Relaxed structures: Fm-3m LiI(100) on I-4 ZnIn2Se4(001)

4 cells of LiI(100) on 2 of ZnIn2Se4(001), with [001] along [010]; the film is strained by −4.5% and −4.5% in the plane and +3.5% along its normal. The learned potential PET-MAD placed the film on the substrate, for up to three pairs of terminations. DFT then relaxed up to 6 Å on each side of the interface, with the rest of the substrate held and the rest of the film rigid, and the same atoms of each slab alone.

The interface (28 I, 16 In, 28 Li, 32 Se and 8 Zn atoms), relaxed in r2SCAN+rVV10:
112
Lattice="0 5.7044 0 -11.4088 0 0 0 0 56" pbc="T T F"
Se -6.979 1.73 6.985
Se -10.137 3.967 6.977
Se -1.123 1.814 7.167
Se -4.58 3.88 7.161
In -2.841 5.69 7.283
Zn -8.557 2.855 8.439
In -6.036 0.055 8.57
In -11.07 5.643 8.573
Zn -2.853 2.849 8.742
Se -4.12 1.234 10.081
Se -1.585 4.466 10.078
Se -9.683 1.389 10.159
Se -7.427 4.317 10.158
In -5.704 2.852 11.439
In 0 2.852 11.439
Se -7.207 1.229 12.808
Se -1.502 1.229 12.808
Se -9.907 4.476 12.808
Se -4.202 4.476 12.808
Zn -5.704 0 14.326
Zn 0 0 14.326
In -8.557 2.852 14.326
In -2.852 2.852 14.326
Se -10.18 1.502 15.844
Se -4.476 1.502 15.844
Se -6.933 4.202 15.844
Se -1.229 4.202 15.844
In -8.557 0 17.213
In -2.852 0 17.213
Se -7.054 1.624 18.582
Se -1.35 1.624 18.582
Se -10.059 4.081 18.582
Se -4.354 4.081 18.582
In -5.704 0 20.1
In 0 0 20.1
Zn -8.557 2.852 20.1
Zn -2.852 2.852 20.1
Se -9.785 1.35 21.618
Se -4.081 1.35 21.618
Se -7.328 4.354 21.618
Se -1.624 4.354 21.618
In -5.704 2.852 22.987
In 0 2.852 22.987
Se -7.21 1.168 24.323
Se -1.545 1.258 24.325
Se -4.16 4.446 24.326
Se -9.904 4.537 24.322
In -8.557 2.853 25.729
Zn -5.57 0.025 25.831
Zn -0.136 5.68 25.831
In -2.852 2.853 25.975
Se -10.291 1.66 27.348
Se -6.822 4.045 27.348
Se -4.506 1.498 27.364
Se -1.189 4.198 27.363
In -8.557 5.704 28.098
Li -4.125 1.367 29.807
Li -1.609 4.37 29.796
I -7.184 1.377 30.371
I -9.943 4.344 30.372
I -1.416 1.469 30.521
I -4.31 4.256 30.524
Li -10.118 1.511 30.816
Li -7.016 4.215 30.833
Li -1.524 1.441 33.37
Li -4.202 4.282 33.374
I -9.964 1.454 33.634
I -7.171 4.269 33.642
I -4.332 1.428 33.681
I -1.396 4.295 33.681
Li -7.101 1.411 33.885
Li -10.037 4.311 33.885
Li -9.995 1.436 36.769
I -7.142 1.436 36.769
Li -4.29 1.436 36.769
I -1.438 1.436 36.769
I -9.995 4.288 36.769
Li -7.142 4.288 36.769
I -4.29 4.288 36.769
Li -1.438 4.288 36.769
I -9.995 1.436 39.858
Li -7.142 1.436 39.858
I -4.29 1.436 39.858
Li -1.438 1.436 39.858
Li -9.995 4.288 39.858
I -7.142 4.288 39.858
Li -4.29 4.288 39.858
I -1.438 4.288 39.858
Li -9.995 1.436 42.947
I -7.142 1.436 42.947
Li -4.29 1.436 42.947
I -1.438 1.436 42.947
I -9.995 4.288 42.947
Li -7.142 4.288 42.947
I -4.29 4.288 42.947
Li -1.438 4.288 42.947
I -9.99 1.436 45.958
I -4.285 1.436 45.958
I -7.138 4.288 45.958
I -1.433 4.288 45.958
Li -7.141 1.437 46.206
Li -1.436 1.437 46.206
Li -9.993 4.289 46.206
Li -4.289 4.289 46.206
Li -9.995 1.437 48.772
Li -4.291 1.437 48.772
Li -7.143 4.289 48.772
Li -1.439 4.289 48.772
I -7.141 1.435 49.124
I -1.436 1.435 49.124
I -9.993 4.287 49.124
I -4.289 4.287 49.124

The strained slab of Fm-3m LiI(100) alone (28 I and 28 Li atoms), relaxed in r2SCAN+rVV10:
56
Lattice="0 5.7044 0 -11.4088 0 0 0 0 32" pbc="T T F"
I -7.147 1.434 6.72
I -1.444 1.435 6.723
I -9.993 4.286 6.717
I -4.291 4.286 6.722
Li -9.999 1.438 7.085
Li -4.295 1.438 7.085
Li -7.142 4.28 7.082
Li -1.443 4.286 7.087
Li -9.993 4.286 9.631
Li -7.145 1.429 9.658
Li -1.437 1.44 9.661
Li -4.29 4.287 9.655
I -9.996 1.436 9.903
I -4.292 1.431 9.898
I -7.141 4.286 9.899
I -1.437 4.287 9.9
Li -9.999 1.435 12.928
I -7.146 1.435 12.928
Li -4.294 1.435 12.928
I -1.442 1.435 12.928
I -9.999 4.288 12.928
Li -7.146 4.288 12.928
I -4.294 4.288 12.928
Li -1.442 4.288 12.928
I -9.999 1.435 16.017
Li -7.146 1.435 16.017
I -4.294 1.435 16.017
Li -1.442 1.435 16.017
Li -9.999 4.288 16.017
I -7.146 4.288 16.017
Li -4.294 4.288 16.017
I -1.442 4.288 16.017
Li -9.999 1.435 19.106
I -7.146 1.435 19.106
Li -4.294 1.435 19.106
I -1.442 1.435 19.106
I -9.999 4.288 19.106
Li -7.146 4.288 19.106
I -4.294 4.288 19.106
Li -1.442 4.288 19.106
I -9.994 1.436 22.117
I -4.289 1.436 22.117
I -7.141 4.288 22.117
I -1.437 4.288 22.117
Li -7.145 1.437 22.365
Li -1.44 1.437 22.365
Li -9.997 4.289 22.365
Li -4.293 4.289 22.365
Li -9.999 1.437 24.931
Li -4.295 1.437 24.931
Li -7.147 4.289 24.931
Li -1.443 4.289 24.931
I -7.145 1.435 25.283
I -1.44 1.435 25.283
I -9.997 4.287 25.283
I -4.293 4.287 25.283
